Relaxed structures: P63/mmc Ta4AlC3(0001) on Im-3m W(110)

8 cells of Ta4AlC3(0001) on 9 of W(110), with [1-100] along [1-13]; the film is strained by −1.0% and −4.8% in the plane and +2.8% along its normal. The learned potential PET-MAD placed the film on the substrate, for up to three pairs of terminations. DFT then relaxed up to 6 Å on each side of the interface, with the rest of the substrate held and the rest of the film rigid, and the same atoms of each slab alone.

The interface (8 Al, 24 C, 32 Ta and 54 W atoms), relaxed in r2SCAN+rVV10:
118
Lattice="0.9119 5.1584 0 -11.8545 2.5792 0 0 0 38.4" pbc="T T F"
W -4.558 1.292 7.435
W -1.823 1.292 7.435
W -10.942 3.872 7.435
W -8.206 3.872 7.435
W -5.47 3.872 7.435
W -2.735 3.871 7.435
W 0.001 3.872 7.435
W -9.118 6.451 7.435
W -6.382 6.451 7.435
W 0.001 0.001 9.586
W -9.118 2.58 9.586
W -6.382 2.58 9.586
W -3.646 2.58 9.586
W -0.911 2.58 9.586
W -10.029 5.16 9.586
W -7.294 5.16 9.586
W -4.558 5.16 9.586
W -1.822 5.16 9.586
W -4.559 1.29 11.815
W -1.824 1.29 11.815
W -10.943 3.869 11.815
W -8.207 3.869 11.815
W -5.471 3.869 11.815
W -2.736 3.869 11.815
W 0 3.869 11.815
W -9.119 6.448 11.815
W -6.383 6.448 11.815
W -9.118 2.583 14.047
W -10.029 5.16 14.049
W -7.294 5.162 14.05
W 0 0 14.053
W -6.382 2.58 14.051
W -3.649 2.575 14.051
W -0.914 2.579 14.055
W -4.559 5.156 14.051
W -1.826 5.156 14.052
W -4.572 1.284 16.291
W -1.829 1.28 16.286
W -10.938 3.874 16.278
W -8.195 3.883 16.283
W -5.478 3.87 16.29
W -2.747 3.86 16.292
W -0.001 3.865 16.277
W -9.107 6.46 16.281
W -6.379 6.457 16.287
W -3.677 2.52 18.503
W -0.92 2.538 18.514
W -11.833 2.592 18.506
W -6.385 2.597 18.527
W -9.091 2.652 18.491
W -4.576 5.13 18.519
W -1.853 5.092 18.499
W -9.996 5.214 18.483
W -7.282 5.217 18.515
Ta -2.406 3.153 20.925
Ta -5.374 3.745 20.909
Ta -8.34 4.259 20.924
Ta -0.467 5.351 20.943
Ta -3.436 6.054 20.906
Ta -6.399 6.572 20.917
Ta -9.366 7.157 20.941
Ta -11.299 4.946 20.95
C -2.674 1.383 22.143
C -5.655 1.992 22.166
C -8.623 2.577 22.192
C -11.568 3.24 22.192
C -0.734 3.603 22.16
C -3.707 4.279 22.151
C -6.69 4.859 22.181
C -9.637 5.476 22.199
Ta -1.04 1.871 23.489
Ta -3.99 2.522 23.48
Ta -6.958 3.138 23.474
Ta -9.934 3.774 23.478
Ta -2.056 4.786 23.485
Ta -5.016 5.41 23.477
Ta -7.991 6.03 23.473
Ta -10.965 6.689 23.484
C -2.357 3.048 24.843
C -5.325 3.687 24.838
C -8.284 4.32 24.843
C -11.242 4.969 24.847
C -0.415 5.3 24.846
C -3.384 5.948 24.84
C -6.35 6.583 24.839
C -9.307 7.221 24.847
Ta -2.645 1.315 26.18
Ta -5.609 1.96 26.18
Ta -8.572 2.605 26.18
Ta -11.536 3.25 26.18
Ta -0.707 3.572 26.18
Ta -3.671 4.217 26.18
Ta -6.634 4.862 26.18
Ta -9.598 5.507 26.18
C -0.997 1.85 27.499
C -3.961 2.494 27.499
C -6.924 3.139 27.499
C -9.888 3.784 27.499
C -2.023 4.751 27.499
C -4.986 5.396 27.499
C -7.95 6.041 27.499
C -10.914 6.686 27.499
Ta -2.308 3.028 28.754
Ta -5.272 3.672 28.754
Ta -8.235 4.317 28.754
Ta -11.199 4.962 28.754
Ta -0.37 5.285 28.754
Ta -3.334 5.929 28.754
Ta -6.298 6.574 28.754
Ta -9.261 7.219 28.754
Al -2.601 1.3 30.984
Al -5.565 1.944 30.984
Al -8.528 2.589 30.984
Al -11.492 3.234 30.984
Al -0.663 3.556 30.984
Al -3.627 4.201 30.984
Al -6.59 4.846 30.984
Al -9.554 5.491 30.984

The strained slab of P63/mmc Ta4AlC3(0001) alone (8 Al, 24 C and 32 Ta atoms), relaxed in r2SCAN+rVV10:
64
Lattice="0.9119 5.1584 0 -11.8545 2.5792 0 0 0 24" pbc="T T F"
Ta -2.376 3.056 7.022
Ta -5.339 3.7 7.022
Ta -8.303 4.345 7.022
Ta -11.267 4.99 7.022
Ta -0.438 5.312 7.022
Ta -3.402 5.957 7.022
Ta -6.365 6.602 7.022
Ta -9.329 7.247 7.022
C -2.666 1.331 8.206
C -5.629 1.976 8.206
C -8.593 2.621 8.206
C -11.556 3.266 8.206
C -0.728 3.588 8.206
C -3.692 4.233 8.206
C -6.655 4.878 8.206
C -9.619 5.522 8.206
Ta -1.018 1.866 9.525
Ta -3.982 2.511 9.525
Ta -6.946 3.156 9.525
Ta -9.909 3.8 9.525
Ta -2.044 4.768 9.525
Ta -5.008 5.412 9.525
Ta -7.971 6.057 9.525
Ta -10.935 6.702 9.525
C -2.335 3.041 10.89
C -5.298 3.685 10.89
C -8.262 4.33 10.89
C -11.226 4.975 10.89
C -0.397 5.297 10.89
C -3.361 5.942 10.89
C -6.324 6.587 10.89
C -9.288 7.232 10.89
Ta -2.624 1.315 12.23
Ta -5.588 1.959 12.23
Ta -8.551 2.604 12.23
Ta -11.515 3.249 12.23
Ta -0.686 3.571 12.23
Ta -3.65 4.216 12.23
Ta -6.614 4.861 12.23
Ta -9.577 5.506 12.23
C -0.976 1.849 13.549
C -3.94 2.494 13.549
C -6.903 3.138 13.549
C -9.867 3.783 13.549
C -2.002 4.75 13.549
C -4.966 5.395 13.549
C -7.929 6.04 13.549
C -10.893 6.685 13.549
Ta -2.287 3.027 14.804
Ta -5.251 3.672 14.804
Ta -8.214 4.316 14.804
Ta -11.178 4.961 14.804
Ta -0.349 5.284 14.804
Ta -3.313 5.928 14.804
Ta -6.277 6.573 14.804
Ta -9.24 7.218 14.804
Al -2.58 1.299 17.035
Al -5.544 1.944 17.035
Al -8.507 2.588 17.035
Al -11.471 3.233 17.035
Al -0.642 3.555 17.035
Al -3.606 4.2 17.035
Al -6.57 4.845 17.035
Al -9.533 5.49 17.035
